Relaxed surfaces of CaWN2 (P63/mmc)

Miller indices refer to the conventional cell with roughly a = 3.0 Å, c = 11.7 Å. A slab's termination, or an adsorbate's site, needn't be the most stable one. Unless it was free, the lattice is the bulk crystal's, which may come from another functional.

A (0001) slab (4 Ca, 8 N and 4 W atoms), relaxed in r2SCAN+rVV10:
16
Lattice="3.0075 0 0 0 5.2091 0 0 0 26.4002" pbc="T T F"
Ca 0 0.028 7.706
N 1.504 4.346 9.11
N 0 1.726 9.163
W 0 3.454 10.328
W 1.504 0.883 10.375
N 0 1.747 11.622
N 1.504 4.33 11.589
Ca 1.504 2.613 13.215
Ca 0 5.2 13.186
N 1.504 0.857 14.778
N 0 3.483 14.811
W 0 1.721 16.025
W 1.504 4.36 16.072
N 1.504 0.878 17.237
N 0 3.467 17.29
Ca 1.504 2.576 18.694

A (0001) slab (2 Ca, 4 N and 2 W atoms), relaxed in r2SCAN+rVV10 with the first 4 atoms held:
8
Lattice="3.0075 0 0 -1.5037 2.6046 0 0 0 24.8091" pbc="T T F"
W 1.504 0.868 10.355
N 0 1.736 11.609
Ca 0 0 13.2
N 1.504 0.868 14.791
Ca 0 0 7.545
N 0 1.736 9.092
W 0 1.736 16.112
N 1.504 0.868 17.161

A (10-10) slab (8 Ca, 16 N and 8 W atoms), relaxed in r2SCAN+rVV10:
32
Lattice="3.0075 0 0 0 11.3802 0 0 0 26.3065" pbc="T T F"
W 1.504 8.535 7.778
N 0 7.266 8.401
N 0 9.805 8.401
Ca 1.504 0.135 9.05
Ca 1.504 5.555 9.05
N 0 1.571 10.139
N 0 4.119 10.139
W 0 8.535 10.194
W 1.504 2.845 10.949
N 1.504 7.286 10.994
N 1.504 9.784 10.994
Ca 0 5.699 11.83
Ca 0 11.371 11.83
N 1.504 1.605 12.691
N 1.504 4.086 12.691
W 1.504 8.535 12.758
W 0 2.845 13.549
N 0 7.295 13.616
N 0 9.776 13.616
Ca 1.504 0.009 14.477
Ca 1.504 5.681 14.477
N 0 1.596 15.312
N 0 4.094 15.312
W 0 8.535 15.358
W 1.504 2.845 16.112
N 1.504 7.261 16.167
N 1.504 9.809 16.167
Ca 0 5.825 17.256
Ca 0 11.245 17.256
N 1.504 1.576 17.906
N 1.504 4.115 17.906
W 0 2.845 18.529

A (10-13) slab (20 Ca, 40 N and 20 W atoms), relaxed in r2SCAN+rVV10:
80
Lattice="6.015 0 0 1.5037 13.8044 0 0 0 25.7558" pbc="T T F"
Ca 6.015 0.52 7.349
N 4.511 11.033 8.013
N 1.504 11.178 8.075
N 3.007 4.353 8.324
Ca 1.503 6.337 8.333
Ca 4.512 6.324 8.334
N 6.015 4.396 8.445
W 1.485 2.979 8.625
W 4.531 2.978 8.625
N 2.999 8.106 8.684
N 6.024 8.11 8.674
W 4.511 9.53 8.957
W 1.504 9.599 8.954
N 1.495 0.906 9.071
N 4.52 0.906 9.072
Ca 3.058 12.386 9.378
Ca 5.964 12.386 9.378
N 3.004 10.056 10.306
N 6.019 10.055 10.305
W 3.008 1.353 10.518
W 6.015 1.36 10.55
N 1.502 2.916 10.591
N 4.514 2.916 10.591
Ca 3.007 4.797 10.72
Ca 6.015 4.8 10.756
N 1.505 6.515 10.886
N 4.51 6.515 10.885
W 3.004 7.993 10.968
W 6.018 7.992 10.969
N 1.504 13.159 11.188
N 4.511 13.156 11.189
Ca 1.504 10.926 11.813
Ca 4.511 10.91 11.82
N 1.504 8.533 12.364
N 4.511 8.532 12.364
N 3.007 1.398 12.656
N 6.015 1.395 12.684
W 3.006 13.697 12.655
W 6.016 13.697 12.657
Ca 1.504 3.217 12.878
Ca 4.511 3.217 12.878
N 3.007 5.038 13.072
N 6.015 5.035 13.1
W 1.505 6.541 13.1
W 4.51 6.541 13.099
N 3.008 11.704 13.392
N 6.015 11.706 13.392
Ca 3.007 9.312 13.943
Ca 6.016 9.327 13.936
N 3.007 7.078 14.568
N 6.015 7.082 14.567
W 1.507 12.245 14.788
W 4.508 12.246 14.787
N 3.006 13.722 14.87
N 6.016 13.722 14.871
Ca 3.007 1.633 14.999
Ca 6.015 1.636 15.036
N 1.506 3.518 15.165
N 4.509 3.518 15.165
W 3.008 5.073 15.206
W 6.015 5.08 15.238
N 1.508 10.181 15.45
N 4.507 10.183 15.45
Ca 1.453 7.851 16.378
Ca 4.562 7.851 16.377
N 1.512 5.527 16.684
N 4.503 5.527 16.684
W 3.007 10.639 16.802
W 6.015 10.708 16.799
W 1.523 3.454 17.131
W 4.492 3.455 17.131
N 1.512 12.131 17.071
N 4.502 12.128 17.082
N 3.007 2.037 17.311
Ca 1.504 0.096 17.423
Ca 4.51 0.109 17.422
N 6.015 2.08 17.432
N 3.007 9.059 17.681
N 6.015 9.205 17.743
Ca 3.007 5.913 18.406

A (10-11) slab (20 Ca, 40 N and 20 W atoms), relaxed in r2SCAN+rVV10:
80
Lattice="6.015 0 0 1.5037 11.6744 0 0 0 27.7146" pbc="T T F"
Ca 6.015 0.496 7.337
W 3.024 8.619 7.938
W 5.999 8.618 7.937
N 4.512 7.24 8.282
N 1.503 7.259 8.274
Ca 3.005 5.447 8.54
Ca 6.018 5.445 8.556
N 1.446 1.408 8.762
N 4.569 1.408 8.762
N 1.504 9.749 8.797
N 4.511 9.67 8.855
N 1.517 3.847 9.314
N 4.497 3.847 9.313
W 3.008 2.421 9.796
W 6.015 2.408 9.831
Ca 3.042 11.147 9.907
Ca 5.98 11.146 9.907
W 1.504 8.102 10.313
W 4.511 8.083 10.333
N 3.006 6.708 10.832
N 6.017 6.706 10.831
N 3.008 0.794 11.213
N 6.015 0.794 11.229
Ca 1.505 4.979 11.297
Ca 4.51 4.975 11.296
N 3.009 9.136 11.402
N 6.013 9.135 11.402
N 3.007 3.213 11.789
N 6.015 3.221 11.814
W 1.506 1.809 12.355
W 4.509 1.809 12.355
Ca 1.504 10.529 12.546
Ca 4.51 10.528 12.558
W 3.007 7.539 12.827
W 6.016 7.539 12.827
N 1.502 6.138 13.389
N 4.513 6.137 13.389
N 1.504 0.198 13.778
N 4.511 0.199 13.777
Ca 3.007 4.381 13.85
Ca 6.015 4.388 13.865
N 1.504 8.571 13.937
N 4.511 8.57 13.938
N 1.505 2.631 14.326
N 4.51 2.632 14.326
W 3.007 1.23 14.888
W 6.016 1.23 14.887
Ca 3.007 9.914 15.168
Ca 6.016 9.915 15.156
W 1.502 6.96 15.36
W 4.513 6.96 15.36
N 3.007 5.548 15.901
N 6.015 5.556 15.926
N 1.502 11.308 16.313
N 4.513 11.308 16.313
Ca 1.502 3.79 16.418
Ca 4.513 3.794 16.419
N 3.008 7.975 16.485
N 6.015 7.975 16.501
N 3.006 2.063 16.884
N 6.017 2.061 16.883
W 1.504 0.667 17.401
W 4.511 0.686 17.381
Ca 1.469 9.297 17.808
Ca 4.546 9.297 17.807
W 6.015 6.348 17.919
W 3.007 6.361 17.884
N 1.49 4.922 18.401
N 4.525 4.922 18.402
N 3.008 10.694 18.918
N 6.015 10.773 18.86
N 1.561 7.361 18.953
N 4.453 7.361 18.953
Ca 3.005 3.324 19.159
Ca 6.018 3.322 19.175
N 1.505 1.51 19.44
N 4.51 1.529 19.433
W 3.024 0.151 19.777
W 5.999 0.15 19.777
Ca 3.008 8.273 20.378
